Relaxed structures: P-6m2 WC(10-11) on Im-3m Nb(110)

7 cells of WC(10-11) on 10 of Nb(110), with [1-10-1] along [1-1-1]; the film is strained by +0.8% and −1.2% in the plane and +0.2% along its normal. The learned potential PET-MAD placed the film on the substrate, for up to three pairs of terminations. DFT then relaxed up to 6 Å on each side of the interface, with the rest of the substrate held and the rest of the film rigid, and the same atoms of each slab alone.

The interface (49 C, 50 Nb and 49 W atoms), relaxed in r2SCAN+rVV10:
148
Lattice="-5.7058 0 0 1.9019 -13.4487 0 0 0 38.4" pbc="T T F"
Nb -1.904 -10.763 7.685
Nb 0.949 -10.763 7.685
Nb -2.855 -8.073 7.685
Nb -0.003 -8.073 7.685
Nb -3.806 -5.383 7.685
Nb -0.954 -5.383 7.685
Nb -4.757 -2.694 7.685
Nb -1.904 -2.694 7.685
Nb -2.855 -0.004 7.685
Nb -0.003 -0.004 7.685
Nb -2.855 -12.105 9.911
Nb -0.002 -12.105 9.911
Nb -3.806 -9.416 9.911
Nb -0.953 -9.416 9.911
Nb -1.904 -6.726 9.911
Nb 0.949 -6.726 9.911
Nb -2.855 -4.036 9.911
Nb -0.002 -4.036 9.911
Nb -3.806 -1.346 9.911
Nb -0.953 -1.346 9.911
Nb -1.902 -10.759 12.258
Nb 0.951 -10.759 12.258
Nb -2.853 -8.069 12.258
Nb 0 -8.069 12.258
Nb -3.804 -5.379 12.258
Nb -0.951 -5.379 12.258
Nb -4.755 -2.69 12.258
Nb -1.902 -2.69 12.258
Nb -2.853 0 12.258
Nb 0 0 12.258
Nb -2.844 -4.01 14.53
Nb 0.045 -4.037 14.547
Nb -2.82 -12.091 14.579
Nb -0.013 -12.085 14.576
Nb -3.78 -9.381 14.563
Nb -0.922 -9.415 14.578
Nb -1.883 -6.701 14.591
Nb 0.943 -6.722 14.576
Nb -3.783 -1.338 14.583
Nb -0.921 -1.299 14.565
Nb -1.807 -2.621 16.7
Nb 1.013 -10.746 16.831
Nb -2.792 -7.93 16.804
Nb -3.736 -13.336 16.855
Nb -3.707 -5.369 16.949
Nb -0.888 -5.275 16.886
Nb -1.908 -10.653 17.009
Nb 0.025 -8.083 17.123
Nb -4.77 -2.652 17.083
Nb -2.757 -0.052 17.11
W -3.717 -8.852 19.125
W -1.587 -6.845 19.133
W -2.889 -3.002 19.136
W -0.756 -1.138 19.116
W -2.41 -12.582 19.169
W -0.186 -10.656 19.178
W 0.608 -4.891 19.172
C 1.182 -12.35 19.286
C -3.702 -6.572 19.264
C -1.523 -4.672 19.332
C -2.322 -10.433 19.357
C -0.148 -8.47 19.373
C -5.033 -2.724 19.358
C -2.88 -0.768 19.365
W -0.211 -12.919 20.96
W -3.744 -10.998 20.98
W -1.561 -9.064 20.975
W 0.612 -7.152 20.95
W -2.93 -5.234 20.958
W -0.751 -3.307 20.973
W -4.279 -1.38 20.964
C -2.352 -12.645 21.324
C -0.173 -10.732 21.324
C -3.695 -8.804 21.302
C -1.532 -6.877 21.304
C 0.639 -4.966 21.321
C -2.883 -3.045 21.304
C -0.711 -1.116 21.299
W -3.753 -13.228 22.871
W -1.579 -11.304 22.872
W 0.597 -9.378 22.869
W -2.936 -7.46 22.867
W -0.763 -5.544 22.868
W -4.295 -3.618 22.866
W -2.121 -1.695 22.867
C -0.182 -12.96 23.173
C -3.712 -11.036 23.178
C -1.539 -9.114 23.176
C 0.635 -7.195 23.169
C -2.896 -5.272 23.17
C -0.724 -3.352 23.175
C -4.256 -1.431 23.173
W 0.582 -11.614 24.747
W -2.95 -9.693 24.747
W -0.776 -7.771 24.747
W -4.309 -5.85 24.747
W -2.135 -3.929 24.747
W 0.039 -2.008 24.747
W -3.493 -0.086 24.747
C -3.723 -13.267 25.062
C -1.549 -11.346 25.062
C 0.624 -9.425 25.062
C -2.908 -7.503 25.062
C -0.734 -5.582 25.062
C -4.266 -3.661 25.062
C -2.093 -1.74 25.062
W -2.963 -11.92 26.64
W -0.789 -9.999 26.64
W -4.322 -8.078 26.64
W -2.148 -6.156 26.64
W 0.026 -4.235 26.64
W -3.506 -2.314 26.64
W -1.333 -0.393 26.64
C 0.611 -11.658 26.947
C -2.921 -9.737 26.947
C -0.747 -7.815 26.947
C -4.28 -5.894 26.947
C -2.106 -3.973 26.947
C 0.068 -2.052 26.947
C -3.464 -0.13 26.947
W -0.801 -12.229 28.547
W 1.372 -10.307 28.547
W -2.16 -8.386 28.547
W 0.014 -6.465 28.547
W -3.518 -4.544 28.547
W -1.345 -2.623 28.547
W -4.877 -0.701 28.547
C -2.938 -11.954 28.842
C -0.764 -10.033 28.842
C -4.296 -8.112 28.842
C -2.123 -6.191 28.842
C 0.051 -4.269 28.842
C -3.481 -2.348 28.842
C -1.308 -0.427 28.842
W 1.34 -12.506 30.399
W -2.192 -10.585 30.399
W -0.018 -8.664 30.399
W -3.55 -6.743 30.399
W -1.377 -4.821 30.399
W -4.909 -2.9 30.399
W -2.735 -0.979 30.399
C -0.748 -12.288 30.686
C 1.425 -10.367 30.686
C -2.107 -8.446 30.686
C 0.067 -6.524 30.686
C -3.465 -4.603 30.686
C -1.292 -2.682 30.686
C -4.824 -0.761 30.686

The strained slab of P-6m2 WC(10-11) alone (49 C and 49 W atoms), relaxed in r2SCAN+rVV10:
98
Lattice="-5.7058 0 0 1.9019 -13.4487 0 0 0 25.6" pbc="T T F"
W -2.393 -12.584 7.056
W -0.22 -10.663 7.056
W -3.752 -8.741 7.056
W -1.578 -6.82 7.056
W 0.596 -4.899 7.056
W -2.937 -2.978 7.056
W -0.763 -1.056 7.056
C 1.186 -12.325 7.262
C -2.347 -10.403 7.262
C -0.173 -8.482 7.262
C -3.705 -6.561 7.262
C -1.532 -4.64 7.262
C -5.064 -2.718 7.262
C -2.89 -0.797 7.262
W -0.219 -12.907 8.847
W -3.751 -10.986 8.847
W -1.577 -9.065 8.847
W 0.597 -7.144 8.847
W -2.936 -5.222 8.847
W -0.762 -3.301 8.847
W -4.294 -1.38 8.847
C -2.358 -12.635 9.14
C -0.185 -10.713 9.14
C -3.717 -8.792 9.14
C -1.543 -6.871 9.14
C 0.63 -4.95 9.14
C -2.902 -3.028 9.14
C -0.728 -1.107 9.14
W -3.764 -13.211 10.732
W -1.59 -11.29 10.732
W 0.583 -9.369 10.732
W -2.949 -7.448 10.732
W -0.775 -5.526 10.732
W -4.308 -3.605 10.732
W -2.134 -1.684 10.732
C -0.191 -12.947 11.043
C -3.723 -11.026 11.043
C -1.549 -9.105 11.043
C 0.625 -7.184 11.043
C -2.908 -5.262 11.043
C -0.734 -3.341 11.043
C -4.266 -1.42 11.043
W 0.572 -11.602 12.613
W -2.96 -9.68 12.613
W -0.787 -7.759 12.613
W -4.319 -5.838 12.613
W -2.145 -3.917 12.613
W 0.028 -1.995 12.613
W -3.504 -0.074 12.613
C -3.733 -13.255 12.929
C -1.56 -11.334 12.929
C 0.614 -9.412 12.929
C -2.918 -7.491 12.929
C -0.745 -5.57 12.929
C -4.277 -3.649 12.929
C -2.103 -1.727 12.929
W -2.973 -11.908 14.506
W -0.8 -9.987 14.506
W -4.332 -8.065 14.506
W -2.158 -6.144 14.506
W 0.015 -4.223 14.506
W -3.517 -2.302 14.506
W -1.343 -0.38 14.506
C 0.601 -11.646 14.813
C -2.932 -9.724 14.813
C -0.758 -7.803 14.813
C -4.29 -5.882 14.813
C -2.116 -3.961 14.813
C 0.057 -2.039 14.813
C -3.475 -0.118 14.813
W -0.812 -12.216 16.414
W 1.362 -10.295 16.414
W -2.17 -8.374 16.414
W 0.003 -6.453 16.414
W -3.529 -4.532 16.414
W -1.355 -2.61 16.414
W -4.887 -0.689 16.414
C -2.948 -11.942 16.709
C -0.775 -10.021 16.709
C -4.307 -8.1 16.709
C -2.133 -6.178 16.709
C 0.04 -4.257 16.709
C -3.492 -2.336 16.709
C -1.318 -0.415 16.709
W 1.33 -12.494 18.265
W -2.203 -10.573 18.265
W -0.029 -8.651 18.265
W -3.561 -6.73 18.265
W -1.387 -4.809 18.265
W -4.92 -2.888 18.265
W -2.746 -0.967 18.265
C -0.759 -12.276 18.553
C 1.415 -10.355 18.553
C -2.117 -8.433 18.553
C 0.056 -6.512 18.553
C -3.476 -4.591 18.553
C -1.302 -2.67 18.553
C -4.834 -0.748 18.553
